Relaxed structures: amorphous Ta52Si27Al11Zr10 oxide

A learned potential made each cell by melting and quenching, and DFT then relaxed it at 0 K.

A cell of the glass, with its volume free (Al4O68Si8Ta16Zr3), relaxed in r2SCAN+rVV10:
99
Lattice="11.0096 0 0 0 11.0096 0 0 0 11.0096" pbc="T T T"
O 3.169 5.971 0.003
O 6.637 2.653 0.132
Al 7.402 4.367 0.168
Si 0.335 10.712 0.207
Zr 1.31 7.545 0.409
Ta 3.519 10.367 0.448
O 0.855 2.941 0.464
O 10.756 9.154 0.466
Ta 2.25 4.25 0.625
O 10.285 0.785 0.714
Ta 8.753 8.494 0.702
O 1.763 10.966 0.953
O 3.897 3.298 1.105
O 5.297 6.887 1.125
O 8.397 10.166 1.161
O 1.175 5.777 1.519
O 9.743 7.084 1.739
O 7.681 5.045 1.797
O 7.5 7.884 2.149
O 4.328 10.613 2.141
O 1.92 8.425 2.208
Zr 9.131 0.725 2.407
Al 5.78 7.511 2.634
O 2.14 3.963 2.662
Ta 8.478 6.225 2.929
O 8.929 2.589 3.019
Al 0.937 5.269 3.249
O 7.483 0.055 3.361
O 10.151 4.91 3.358
O 4.35 8.126 3.429
Si 4.103 0.177 3.639
O 3.955 1.771 3.604
O 10.471 0.165 3.72
O 4.665 4.422 3.938
O 6.57 6.455 3.863
Ta 2.559 8.394 3.925
Si 9.287 3.676 4.112
O 1.12 6.872 4.139
O 2.745 10.414 4.175
Ta 2.975 3.257 4.325
O 7.955 4.598 4.438
Si 6.828 10.497 4.674
O 5.24 10.785 4.696
O 1.465 4.49 4.842
O 9.19 7.059 4.77
O 1.728 1.943 4.928
O 7.026 8.883 4.895
Ta 6.046 4.918 5.004
Zr 0.829 0.194 5.099
O 0.966 9.115 5.055
O 10.028 3.168 5.439
Ta 0.018 7.558 5.686
O 3.193 7.561 5.725
O 7.512 0.159 5.989
O 3.61 3.593 6.144
Al 0.345 4.056 6.101
O 6.331 3.41 6.151
Ta 8.064 7.952 6.22
O 5.517 6.142 6.415
O 9.657 8.834 6.427
O 10.858 5.729 6.504
O 0.142 0.289 6.939
Ta 4.054 7.102 7.259
O 0.928 7.701 7.313
O 8.263 6.56 7.528
O 1.221 3.887 7.623
O 7.237 9.014 7.613
Si 6.547 3.136 7.727
O 2.642 1.383 7.781
O 4.6 8.781 7.836
Ta 7.618 0.02 7.866
Ta 3.01 3.072 7.9
O 7.508 1.886 8.006
O 2.732 6.03 8.127
O 7.316 4.36 8.385
Ta 0.76 6.006 8.354
Si 10.754 0.45 8.476
O 5.106 2.907 8.489
O 9.941 4.898 8.732
O 9.272 10.769 8.681
Si 8.387 5.501 8.762
O 10.564 2.021 8.864
O 6.176 10.771 9.018
O 5.135 6.975 9.416
Ta 5.949 8.843 9.351
O 0.671 10.801 9.616
O 0.248 7.204 9.699
O 3.103 3.502 9.827
O 1.004 4.871 10.046
Ta 10.62 3.432 10.098
O 7.664 8.445 10.163
O 8.015 5.86 10.269
O 4.129 0.908 10.574
Ta 4.869 2.703 10.614
O 5.575 4.737 10.663
O 2.637 8.836 10.673
Si 4.794 6.159 10.822
O 5.135 9.363 10.904
O 9.058 3.574 10.971

A cell of the glass, with its volume free (Al3O71Si9Ta17Zr3), relaxed in r2SCAN+rVV10:
103
Lattice="11.3379 0 0 0 11.3379 0 0 0 11.3379" pbc="T T T"
Si 4.522 4.898 0.026
O 7.918 1.816 0.138
Si 9.639 5.379 0.105
O 6.055 4.517 0.445
Al 2.115 10.499 0.401
Ta 5.209 0.397 0.717
O 8.749 4.179 0.67
O 6.856 10.806 0.787
O 10.191 0.542 1.133
O 2.474 9.056 1.228
O 5.53 2.116 1.261
O 3.588 4.615 1.328
Si 0.065 7.268 1.286
O 1.782 0.618 1.36
O 0.304 3.051 1.448
Ta 7.203 3.349 1.379
O 10.534 5.866 1.407
Ta 8.342 0.421 1.567
O 10.692 8.522 2.019
Ta 0.259 1.263 2.146
O 1.297 6.722 2.167
O 4.67 11.086 2.385
Al 2.582 7.897 2.473
O 7.918 1.825 2.643
Zr 0.321 4.444 2.87
Si 3.568 4.904 2.922
O 8.658 10.425 2.922
O 7.274 4.384 2.952
O 3.715 6.568 3.108
O 0.227 10.877 3.286
O 2.154 4.451 3.525
O 5.332 8.793 3.549
Ta 10.009 9.258 3.594
O 11.265 2.411 3.788
O 4.725 4.161 3.763
O 10.331 5.299 4.043
O 9.002 7.67 4.015
O 2.598 8.665 4.058
Ta 4.907 10.518 4.236
O 3.182 11.233 4.581
Ta 6.406 4.372 4.686
O 6.455 0.016 4.847
Si 9.319 6.27 4.835
Ta 4.419 7.574 4.774
O 5.716 6.305 4.919
Ta 1.47 10.308 4.875
O 9.574 0.627 5.033
O 6.906 2.573 4.968
O 11.22 9.084 4.989
O 8.105 5.31 5.382
O 0.757 0.494 5.726
Ta 10.902 1.979 5.723
Ta 7.858 1.037 5.793
O 4.682 9.284 5.852
O 0.982 3.302 5.982
O 10.073 6.842 6.144
O 9.144 2.693 6.239
O 3.517 7.256 6.471
O 1.984 9.683 6.572
O 6.118 4.294 6.673
O 1.162 5.791 6.696
O 8.464 10.53 6.899
Si 1.792 4.3 6.97
O 3.391 4.36 6.959
Si 11.002 6.11 7.207
O 7.169 1.336 7.498
Zr 8.094 4.357 7.535
Ta 3.435 8.86 7.478
O 10.32 4.677 7.606
O 11.07 1.731 7.791
O 4.258 10.66 7.887
O 4.35 2.193 8.088
Ta 4.868 4.139 8.224
O 10.924 10.19 8.2
O 8.122 6.097 8.285
Si 9.201 10.26 8.271
O 1.343 3.88 8.504
O 11.037 7.061 8.504
O 5.182 5.968 8.622
O 1.863 8.587 8.78
O 2.061 0.743 8.943
Ta 4.002 0.68 9.039
O 9.041 3.099 9.005
O 6.625 3.523 8.97
Ta 10.946 3.459 9.148
O 4.289 8.347 9.098
O 9.139 8.842 9.118
Ta 0.244 0.5 9.2
O 9.145 0.203 9.321
Zr 7.571 1.712 9.421
Ta 0.188 8.606 9.433
Al 8.184 7.355 9.494
Si 5.184 7.17 9.728
O 6.61 7.798 10.002
O 5.7 0.851 10.067
O 4.101 4.03 10.063
O 11.26 1.948 10.336
O 10.777 4.784 10.447
O 0.722 10.371 10.545
O 8.944 6.671 10.892
O 3.603 11.215 10.966
O 4.478 6.498 11.052
O 0.298 7.686 11.097

A cell of the glass, with its volume free (Al4O68Si8Ta16Zr3), relaxed in r2SCAN+rVV10:
99
Lattice="11.0819 0 0 0 11.0819 0 0 0 11.0819" pbc="T T T"
O 4.068 10.253 0.081
O 6.267 4.763 0.234
O 3.938 3.238 0.495
O 0.645 0.38 0.774
O 9.922 5.269 0.976
O 1.84 9.088 1.132
O 7.924 2.337 1.155
O 8.113 9.315 1.276
Si 3.388 6.348 1.497
O 6.641 7.126 1.53
Si 6.17 5.562 1.607
O 2.99 1.134 1.983
Si 3.882 2.517 2.002
Ta 0.373 4.909 1.988
Zr 3.443 10.041 1.98
O 0.617 3.082 2.098
O 3.808 7.799 2.1
O 4.625 5.515 2.2
O 1.954 5.961 2.154
O 5.405 2.139 2.295
O 5.436 9.798 2.55
Ta 0.822 1.208 2.622
Al 7.057 1.942 2.601
Ta 6.914 8.695 2.594
O 6.986 4.844 2.788
O 10.172 0.915 3.102
O 3.256 3.468 3.15
O 1.636 10.547 3.218
O 7.584 0.431 3.309
O 10.692 5.438 3.653
Al 4.156 7.549 3.869
O 7.694 2.876 4.06
O 5.905 7.526 4.072
O 8.07 8.622 4.142
O 3.222 8.981 4.239
Si 6.95 4.319 4.311
O 1.298 1.753 4.409
Al 3.785 4.393 4.495
Si 1.791 9.663 4.572
Ta 8.795 1.002 4.654
O 3.484 6.161 4.716
O 0.468 8.752 4.751
O 5.479 4.021 4.984
O 7.483 5.566 5.211
O 9.967 2.345 5.338
O 9.722 10.65 5.443
Si 0.483 2.385 5.648
Ta 10.732 5.486 5.567
Ta 7.309 7.492 5.562
O 0.783 3.978 5.654
O 9.456 7.11 5.679
O 1.963 10.566 5.921
O 7.476 1.075 6.079
Ta 10.112 8.916 6.072
O 3.315 4.021 6.194
O 0.936 6.53 6.285
O 5.881 8.352 6.507
O 9.446 4.696 6.775
Zr 2.966 6.38 6.821
O 8.262 8.93 6.838
O 0.791 1.692 7.067
Ta 4.92 3.919 7.217
O 2.782 8.323 7.185
O 4.852 5.827 7.287
O 5.088 1.988 7.369
O 6.914 3.76 7.504
O 0.111 9.132 7.54
O 7.357 6.757 7.719
Ta 1.973 9.939 7.7
Ta 6.878 1.441 7.79
Ta 8.225 5.138 8.076
Ta 6.698 8.818 8.233
O 6.583 10.694 8.246
O 8.66 1.662 8.505
O 2.364 5.428 8.512
O 3.588 10.664 8.469
O 0.081 3.969 8.688
Zr 0.489 1.995 9.002
O 4.534 3.978 9.18
O 9.579 6.09 9.167
O 0.923 10.99 9.181
O 5.077 8.622 9.258
O 2.18 2.637 9.678
O 8.408 4.01 9.728
O 7.907 8.75 9.739
O 2.306 8.961 9.685
Si 3.858 9.609 9.708
O 6.489 2.126 9.893
Ta 2.708 4.455 10.013
Ta 10.258 4.655 10.181
Ta 8.412 1.956 10.49
O 8.693 0.078 10.648
O 10.256 2.586 10.62
Al 5.46 3.395 10.606
O 10.277 9.05 10.852
Si 8.717 9.553 10.878
Ta 0.87 9.889 10.867
O 3.407 6.007 11.018
O 1.043 4.765 11.056

A cell of the glass, with its volume free (Al3O71Si9Ta17Zr3), relaxed in r2SCAN+rVV10:
103
Lattice="11.3119 0 0 0 11.3119 0 0 0 11.3119" pbc="T T T"
O 8.374 8.946 0.215
O 4.731 1.534 0.256
Ta 10.67 5.545 0.344
O 7.119 2.833 0.402
O 5.505 8.49 0.475
O 1.045 4.845 0.685
O 7.479 6.826 1.011
O 6.543 11.042 0.982
O 2.113 1.28 1.133
O 9.378 0.701 1.179
Ta 2.777 5.302 1.524
Si 0.715 8.901 1.461
O 3.522 3.634 1.697
O 5.92 5.051 1.749
O 9.814 6.404 1.755
O 10.455 9.051 1.788
Ta 3.994 1.737 1.913
O 1.131 7.381 1.903
Ta 8.809 8.108 1.892
O 8.876 2.996 2.091
Ta 6.929 3.617 2.206
Zr 5.739 7.101 2.176
O 3.846 6.681 2.289
O 1.383 10.158 2.3
O 6.968 8.976 2.48
O 4.527 0.03 2.642
O 0.036 1.867 2.632
O 5.643 2.393 2.756
Ta 9.458 1.359 2.944
Ta 6.328 10.688 2.953
Ta 1.194 0.537 3.109
O 1.849 5.332 3.229
O 7.793 0.452 3.487
Si 1.292 6.838 3.455
O 2.733 1.745 3.652
O 8.802 8.106 3.857
O 10.654 11.178 3.947
O 7.514 4.165 4.004
O 6.563 6.742 3.961
O 2.229 7.917 4.137
O 11.161 6.699 4.166
O 9.618 2.592 4.578
O 5.675 9.856 4.555
Si 7.784 7.319 4.853
O 1.495 0.163 5.033
Ta 8.825 4.091 5.343
O 8.773 6.154 5.537
Ta 2.823 1.696 5.637
O 4.718 1.218 5.653
Al 2.696 7.93 5.784
Ta 11.085 10.581 5.8
O 1.007 2.445 5.943
O 10.685 8.791 5.863
Si 5.612 8.932 5.914
O 4.404 7.888 5.974
O 7.091 8.224 6.033
Ta 10.986 6.761 6.072
O 10.761 4.67 6.153
O 2.015 9.451 6.341
O 1.47 6.768 6.406
O 9.681 0.194 6.6
O 3.292 3.258 6.574
O 8.107 3.279 6.808
Si 0.287 3.467 6.964
O 7.161 0.86 7.133
O 5.329 10.046 7.089
O 3.01 0.493 7.29
Ta 5.35 0.597 7.366
Si 2.178 10.417 7.593
O 10.439 2.645 7.735
O 0.594 10.96 7.692
Ta 8.834 1.621 7.803
O 10.46 7.002 7.856
O 1.337 4.012 8.061
O 4.818 2.356 8.254
Ta 3.181 3.556 8.49
O 3.652 5.397 8.552
O 2.676 9.665 8.883
Si 10.055 7.717 9.231
O 10.411 9.265 9.265
Al 10.966 10.88 9.256
O 5.607 0.34 9.428
O 9.662 0.716 9.376
O 7.869 2.317 9.37
O 8.5 7.294 9.396
O 6.414 9.254 9.601
O 2.413 2.417 9.938
Si 4.455 5.58 9.993
O 5.829 6.387 9.969
Zr 5.893 2.323 10.119
O 4.694 3.958 10.162
O 1.077 0.114 10.286
O 10.861 6.884 10.395
Al 2.232 10.021 10.501
Ta 7.095 7.775 10.559
Si 1.393 1.638 10.954
O 9.516 4.287 11.002
Ta 5.485 10.292 10.95
Zr 9.221 2.23 11.135
O 11.257 2.285 11.095
O 3.395 6.011 11.113
O 1.161 8.962 11.262
O 3.676 10.423 11.301

A cell of the glass, with its volume free (Al3O66Si8Ta15Zr4), relaxed in r2SCAN+rVV10:
96
Lattice="11.223 0 0 0 11.223 0 0 0 11.223" pbc="T T T"
Ta 10.012 0.194 0.038
Ta 2.382 7.504 0.303
Ta 9.781 7.692 0.421
O 0.438 7.801 0.371
O 2.101 5.524 0.49
O 3.994 3.656 0.617
O 9.823 9.666 0.605
Ta 5.739 4.272 0.785
O 3.266 9.274 0.841
O 5.885 8.84 1.029
O 8.505 0.962 1.109
O 9.788 3.918 1.144
Ta 4.848 10.592 1.089
O 7.004 2.934 1.228
O 3.532 0.696 1.299
O 11.143 1.047 1.316
O 1.554 3.261 1.539
Ta 1.791 1.308 1.884
O 6.157 0.242 2.203
Al 1.703 4.916 2.197
O 9.415 7.126 2.16
O 2.34 7.473 2.28
Zr 8.845 2.704 2.378
O 5.409 5.016 2.485
O 1.507 10.581 2.512
O 0.284 5.675 2.684
Ta 2.687 9.227 2.889
O 4.436 9.917 3.026
O 2.915 4.886 3.356
Si 10.473 6.628 3.36
O 2.399 1.662 3.571
O 7.967 4.106 3.556
O 9.997 1.95 3.766
Si 4.423 4.692 3.778
O 11.006 8.021 4.009
Ta 6.196 11.034 4.072
O 4.758 3.207 4.281
O 7.334 6.71 4.321
O 9.731 5.797 4.539
O 7.744 0.675 4.579
Si 8.19 5.327 4.556
O 6.644 9.267 4.572
O 10.262 10.46 4.7
Al 3.678 1.958 4.781
O 2.62 8.826 4.762
O 4.809 0.591 4.99
O 4.722 5.738 4.992
Si 10.379 8.938 5.214
Si 7.384 8.035 5.309
Ta 9.738 0.96 5.37
O 8.923 8.396 5.646
O 0.194 1.438 6.077
O 7.701 4.945 6.105
O 2.758 2.249 6.208
O 8.934 2.594 6.259
O 0.221 8.832 6.444
Ta 2.114 9.034 6.51
Zr 5.753 5.793 6.6
O 6.594 7.59 6.646
O 2.051 10.935 6.648
Si 1.639 1.291 6.801
O 9.154 0.077 7.083
O 2.51 7.324 7.255
Ta 7.921 3.453 7.488
O 5.979 3.874 7.561
O 3.841 9.321 7.599
O 6.708 10.609 7.931
Si 8.061 0.169 8.23
O 4.692 1.47 8.313
O 4.713 6.15 8.256
O 1.466 1.547 8.392
O 7.572 1.785 8.466
Ta 3.743 7.682 8.735
Zr 4.844 10.84 8.703
Al 4.91 3.108 8.776
O 8.901 4.323 8.787
O 3.369 3.813 9.284
O 5.403 8.699 9.426
Si 1.725 0.633 9.695
O 2.114 8.016 9.688
O 2.977 10.868 9.666
O 8.534 11.16 9.806
O 0.539 4.003 10.053
O 0.29 11.182 10.082
O 6.009 3.18 10.201
O 9.324 2.295 10.387
Ta 9.975 4.126 10.485
O 5.73 0.112 10.715
Zr 7.294 1.616 10.743
O 9.788 6.031 10.702
O 8.046 8.018 10.702
Ta 2.328 3.701 10.802
O 4.147 7.023 10.751
O 1.994 1.764 10.889
Ta 6.206 7.72 10.854
O 6.461 5.821 11.209

A cell of the glass, with its volume free (Al4O68Si8Ta16Zr3), relaxed in r2SCAN+rVV10:
99
Lattice="11.3459 0 0 0 11.3459 0 0 0 11.3459" pbc="T T T"
O 0.784 0.174 0.13
O 0.871 5.893 0.1
O 7.137 4.219 0.345
Si 1.283 1.653 0.589
Al 11.049 7.027 0.625
Ta 4.136 9.323 0.743
O 7.91 8.439 0.807
O 3.443 4.893 0.932
O 4.915 10.98 0.89
O 9.944 4.267 1.33
Zr 6.121 1.222 1.429
O 5.33 8.063 1.376
Zr 0.59 10.04 1.427
O 2.464 9.21 1.467
O 2.498 1.212 1.601
O 0.145 2.261 1.609
O 9.874 10.283 1.734
Ta 8.179 4.263 1.831
O 0.107 7.588 2.244
Ta 6.964 7.705 2.333
O 4.711 2.202 2.487
Si 3.164 4.95 2.47
O 7.748 6.017 2.465
O 7.283 11.296 2.482
O 7.415 2.602 2.567
Si 3.155 2.046 2.792
O 2.359 3.532 2.935
Ta 11.116 3.511 2.974
O 2.419 6.298 3.066
Ta 8.825 10.496 3.174
O 4.562 4.806 3.331
O 0.842 10.763 3.259
Si 0.866 6.736 3.403
O 0.185 5.264 3.484
O 7.853 8.833 3.519
O 9.328 3.632 3.683
O 5.6 7.27 3.69
O 9.379 0.831 4.032
O 2.906 1.138 4.133
Al 8.321 2.249 4.088
O 4.072 9.513 4.096
O 0.254 2.348 4.374
O 10.171 9.831 4.591
Zr 0.178 0.4 4.812
O 0.59 7.555 4.782
O 5.467 0.511 4.937
Ta 5.079 4.908 5.112
Ta 3.798 11.105 5.109
Ta 4.854 8.068 5.22
O 6.844 5.32 5.287
O 9.182 6.918 5.363
O 7.385 2.401 5.523
Ta 10.356 8.279 5.701
O 4.092 6.387 5.794
O 4.83 3.286 5.94
O 6.533 8.098 5.95
Al 7.623 6.693 6.103
O 2.023 11.037 6.138
Ta 5.987 1.703 6.521
O 4.331 9.456 6.588
O 10.766 0.204 6.663
O 8.839 9.24 6.793
O 4.034 0.846 6.937
O 7.051 0.103 6.98
O 11.034 8.131 7.419
Si 2.633 0.251 7.609
O 10.354 2.612 7.605
O 7.579 6.376 7.778
Ta 7.999 10.268 8.041
O 1.537 1.234 8.238
O 6.203 2.322 8.279
O 5.129 7.343 8.322
Ta 10.97 0.848 8.408
Ta 4.617 9.152 8.559
O 3.143 10.455 8.624
O 9.169 0.091 8.852
Si 6.403 6.405 8.868
O 6.297 9.814 8.951
O 0.285 10.357 8.998
O 11.295 5.071 9.136
Ta 10.13 3.578 9.169
O 5.857 4.963 9.257
O 1.202 7.373 9.317
Ta 11.122 8.65 9.292
O 8.332 3.756 9.412
O 2.616 5.059 9.603
O 9.081 8.738 9.571
Si 1.244 5.814 9.871
O 10.7 2.043 10.037
Ta 6.401 3.23 9.994
O 7.01 7.148 10.181
O 3.98 8.784 10.325
O 4.656 3.03 10.624
Si 8.388 7.754 10.747
Al 3.159 3.934 10.827
O 1.859 2.765 10.963
O 6.939 1.673 11.057
O 9.53 6.695 11.159
O 11.298 8.665 11.245
